Relaxed structures from a DFT study of a single Cu adatom at a B step (with a triangular microfacet), with Mg in every second site of its edge, of Cu(111)

They can include metastable forms and reference structures, such as a clean host or a free molecule. Learned potentials proposed many of the starting structures, and made any amorphous part.

A clean slab (Cu94Mg2), relaxed in r2SCAN+rVV10 with the first 48 atoms held:
96
Lattice="10.0709 0 0 0 11.8092 0 0 0 24.2" pbc="T T F"
Cu 0 4.294 2
Cu 2.518 4.294 2
Cu 5.035 4.294 2
Cu 7.553 4.294 2
Cu 1.259 6.441 2.38
Cu 3.777 6.441 2.38
Cu 6.294 6.441 2.38
Cu 8.812 6.441 2.38
Cu 0 8.588 2.759
Cu 2.518 8.588 2.759
Cu 5.035 8.588 2.759
Cu 7.553 8.588 2.759
Cu 1.259 10.736 3.139
Cu 3.777 10.736 3.139
Cu 6.294 10.736 3.139
Cu 8.812 10.736 3.139
Cu 0 1.074 3.518
Cu 2.518 1.074 3.518
Cu 5.035 1.074 3.518
Cu 7.553 1.074 3.518
Cu 1.259 3.221 3.898
Cu 3.777 3.221 3.898
Cu 6.294 3.221 3.898
Cu 8.812 3.221 3.898
Cu 0 5.368 4.277
Cu 2.518 5.368 4.277
Cu 5.035 5.368 4.277
Cu 7.553 5.368 4.277
Cu 1.259 7.515 4.657
Cu 3.777 7.515 4.657
Cu 6.294 7.515 4.657
Cu 8.812 7.515 4.657
Cu 0 9.662 5.037
Cu 2.518 9.662 5.037
Cu 5.035 9.662 5.037
Cu 7.553 9.662 5.037
Cu 1.259 0 5.416
Cu 3.777 0 5.416
Cu 6.294 0 5.416
Cu 8.812 0 5.416
Cu 0 2.147 5.796
Cu 2.518 2.147 5.796
Cu 5.035 2.147 5.796
Cu 7.553 2.147 5.796
Cu 1.259 4.294 6.175
Cu 3.777 4.294 6.175
Cu 6.294 4.294 6.175
Cu 8.812 4.294 6.175
Cu 2.522 6.451 6.545
Cu 5.031 6.451 6.545
Cu 7.558 6.451 6.545
Cu 10.067 6.451 6.545
Cu 1.259 8.589 6.919
Cu 3.777 8.588 6.922
Cu 6.294 8.589 6.919
Cu 8.812 8.588 6.922
Cu 0 10.722 7.309
Cu 2.518 10.722 7.309
Cu 5.035 10.722 7.309
Cu 7.553 10.722 7.309
Cu 1.259 1.066 7.675
Cu 3.777 1.065 7.675
Cu 6.294 1.066 7.675
Cu 8.812 1.065 7.675
Cu 2.522 3.22 8.055
Cu 5.031 3.22 8.055
Cu 7.558 3.22 8.055
Cu 10.066 3.22 8.055
Cu 1.259 5.362 8.377
Cu 6.294 5.362 8.377
Cu 3.777 5.406 8.461
Cu 8.812 5.406 8.461
Cu 0.002 7.57 8.836
Cu 2.516 7.57 8.836
Cu 5.037 7.57 8.836
Cu 7.551 7.57 8.836
Cu 1.259 9.676 9.22
Cu 3.777 9.672 9.22
Cu 6.294 9.676 9.22
Cu 8.812 9.672 9.22
Cu -0.001 -0.001 9.557
Cu 2.518 -0.001 9.557
Cu 5.035 -0.001 9.557
Cu 7.554 -0.001 9.557
Cu 1.259 2.127 9.922
Cu 3.777 2.131 9.924
Cu 6.294 2.127 9.922
Cu 8.812 2.131 9.924
Cu 2.519 4.255 10.301
Cu 5.034 4.255 10.301
Cu 7.555 4.255 10.301
Cu 10.069 4.255 10.301
Cu 1.259 6.337 10.536
Cu 6.294 6.337 10.536
Mg 3.777 6.622 10.987
Mg 8.812 6.622 10.987

A clean slab (Cu94Mg2), relaxed in PBEsol with the first 48 atoms held:
96
Lattice="10.08 0 0 0 11.8198 0 0 0 24.2218" pbc="T T F"
Cu 0 4.298 2.002
Cu 2.52 4.298 2.002
Cu 5.04 4.298 2.002
Cu 7.56 4.298 2.002
Cu 1.26 6.447 2.382
Cu 3.78 6.447 2.382
Cu 6.3 6.447 2.382
Cu 8.82 6.447 2.382
Cu 0 8.596 2.762
Cu 2.52 8.596 2.762
Cu 5.04 8.596 2.762
Cu 7.56 8.596 2.762
Cu 1.26 10.745 3.142
Cu 3.78 10.745 3.142
Cu 6.3 10.745 3.142
Cu 8.82 10.745 3.142
Cu 0 1.075 3.521
Cu 2.52 1.075 3.521
Cu 5.04 1.075 3.521
Cu 7.56 1.075 3.521
Cu 1.26 3.224 3.901
Cu 3.78 3.224 3.901
Cu 6.3 3.224 3.901
Cu 8.82 3.224 3.901
Cu 0 5.373 4.281
Cu 2.52 5.373 4.281
Cu 5.04 5.373 4.281
Cu 7.56 5.373 4.281
Cu 1.26 7.522 4.661
Cu 3.78 7.522 4.661
Cu 6.3 7.522 4.661
Cu 8.82 7.522 4.661
Cu 0 9.671 5.041
Cu 2.52 9.671 5.041
Cu 5.04 9.671 5.041
Cu 7.56 9.671 5.041
Cu 1.26 0 5.421
Cu 3.78 0 5.421
Cu 6.3 0 5.421
Cu 8.82 0 5.421
Cu 0 2.149 5.801
Cu 2.52 2.149 5.801
Cu 5.04 2.149 5.801
Cu 7.56 2.149 5.801
Cu 1.26 4.298 6.181
Cu 3.78 4.298 6.181
Cu 6.3 4.298 6.181
Cu 8.82 4.298 6.181
Cu 2.524 6.457 6.551
Cu 5.036 6.457 6.551
Cu 7.564 6.457 6.551
Cu 10.076 6.457 6.551
Cu 1.26 8.598 6.925
Cu 3.78 8.596 6.929
Cu 6.3 8.598 6.925
Cu 8.82 8.596 6.929
Cu 0 10.733 7.314
Cu 2.52 10.733 7.314
Cu 5.04 10.733 7.314
Cu 7.56 10.733 7.314
Cu 1.26 1.067 7.681
Cu 3.78 1.066 7.68
Cu 6.3 1.067 7.681
Cu 8.82 1.066 7.68
Cu 2.524 3.222 8.06
Cu 5.035 3.222 8.06
Cu 7.564 3.222 8.06
Cu 10.075 3.222 8.06
Cu 1.26 5.367 8.385
Cu 6.3 5.367 8.385
Cu 3.78 5.409 8.464
Cu 8.82 5.409 8.464
Cu 0.002 7.577 8.843
Cu 2.517 7.577 8.843
Cu 5.042 7.577 8.843
Cu 7.557 7.577 8.843
Cu 1.26 9.687 9.223
Cu 3.78 9.683 9.225
Cu 6.3 9.687 9.223
Cu 8.82 9.683 9.225
Cu -0.001 0 9.562
Cu 2.521 0 9.562
Cu 5.039 0 9.562
Cu 7.561 0 9.562
Cu 1.26 2.127 9.928
Cu 3.78 2.132 9.93
Cu 6.3 2.127 9.928
Cu 8.82 2.132 9.93
Cu -0.001 4.255 10.307
Cu 2.521 4.255 10.307
Cu 5.039 4.255 10.307
Cu 7.561 4.255 10.307
Cu 1.26 6.339 10.547
Cu 6.3 6.339 10.547
Mg 3.78 6.612 10.984
Mg 8.82 6.612 10.984

A clean slab (Cu94Mg2), relaxed in RPBE with the first 48 atoms held:
96
Lattice="10.3891 0 0 0 12.1823 0 0 0 24.9647" pbc="T T F"
Cu 0 4.43 2.063
Cu 2.597 4.43 2.063
Cu 5.194 4.43 2.063
Cu 7.792 4.43 2.063
Cu 1.299 6.645 2.455
Cu 3.896 6.645 2.455
Cu 6.493 6.645 2.455
Cu 9.091 6.645 2.455
Cu 0 8.86 2.846
Cu 2.597 8.86 2.846
Cu 5.194 8.86 2.846
Cu 7.792 8.86 2.846
Cu 1.299 11.075 3.238
Cu 3.896 11.075 3.238
Cu 6.493 11.075 3.238
Cu 9.091 11.075 3.238
Cu 0 1.107 3.629
Cu 2.597 1.107 3.629
Cu 5.194 1.107 3.629
Cu 7.792 1.107 3.629
Cu 1.299 3.322 4.021
Cu 3.896 3.322 4.021
Cu 6.493 3.322 4.021
Cu 9.091 3.322 4.021
Cu 0 5.537 4.413
Cu 2.597 5.537 4.413
Cu 5.194 5.537 4.413
Cu 7.792 5.537 4.413
Cu 1.299 7.752 4.804
Cu 3.896 7.752 4.804
Cu 6.493 7.752 4.804
Cu 9.091 7.752 4.804
Cu 0 9.967 5.196
Cu 2.597 9.967 5.196
Cu 5.194 9.967 5.196
Cu 7.792 9.967 5.196
Cu 1.299 0 5.587
Cu 3.896 0 5.587
Cu 6.493 0 5.587
Cu 9.091 0 5.587
Cu 0 2.215 5.979
Cu 2.597 2.215 5.979
Cu 5.194 2.215 5.979
Cu 7.792 2.215 5.979
Cu 1.299 4.43 6.37
Cu 3.896 4.43 6.37
Cu 6.493 4.43 6.37
Cu 9.091 4.43 6.37
Cu 2.601 6.654 6.749
Cu 5.191 6.654 6.749
Cu 7.795 6.654 6.749
Cu 10.386 6.654 6.749
Cu 1.299 8.859 7.133
Cu 3.896 8.856 7.138
Cu 6.493 8.859 7.133
Cu 9.091 8.856 7.138
Cu -0.001 11.062 7.532
Cu 2.598 11.062 7.532
Cu 5.194 11.062 7.532
Cu 7.792 11.062 7.532
Cu 1.299 1.101 7.912
Cu 3.896 1.101 7.912
Cu 6.493 1.101 7.912
Cu 9.091 1.101 7.912
Cu 2.601 3.323 8.305
Cu 5.191 3.323 8.305
Cu 7.795 3.323 8.305
Cu 10.386 3.323 8.305
Cu 1.299 5.537 8.646
Cu 6.493 5.537 8.646
Cu 3.896 5.571 8.712
Cu 9.091 5.571 8.712
Cu 0.003 7.809 9.114
Cu 2.594 7.809 9.114
Cu 5.198 7.809 9.114
Cu 7.788 7.809 9.114
Cu 1.299 9.987 9.496
Cu 3.896 9.979 9.501
Cu 6.493 9.987 9.496
Cu 9.091 9.979 9.501
Cu 2.599 0 9.85
Cu 5.193 0 9.85
Cu 7.793 0 9.85
Cu 10.388 0 9.85
Cu 1.299 2.191 10.229
Cu 3.896 2.199 10.231
Cu 6.493 2.191 10.229
Cu 9.091 2.199 10.231
Cu 0 4.385 10.626
Cu 2.598 4.385 10.626
Cu 5.194 4.385 10.626
Cu 7.792 4.385 10.626
Cu 1.299 6.537 10.888
Cu 6.493 6.537 10.888
Mg 3.896 6.774 11.276
Mg 9.091 6.774 11.276
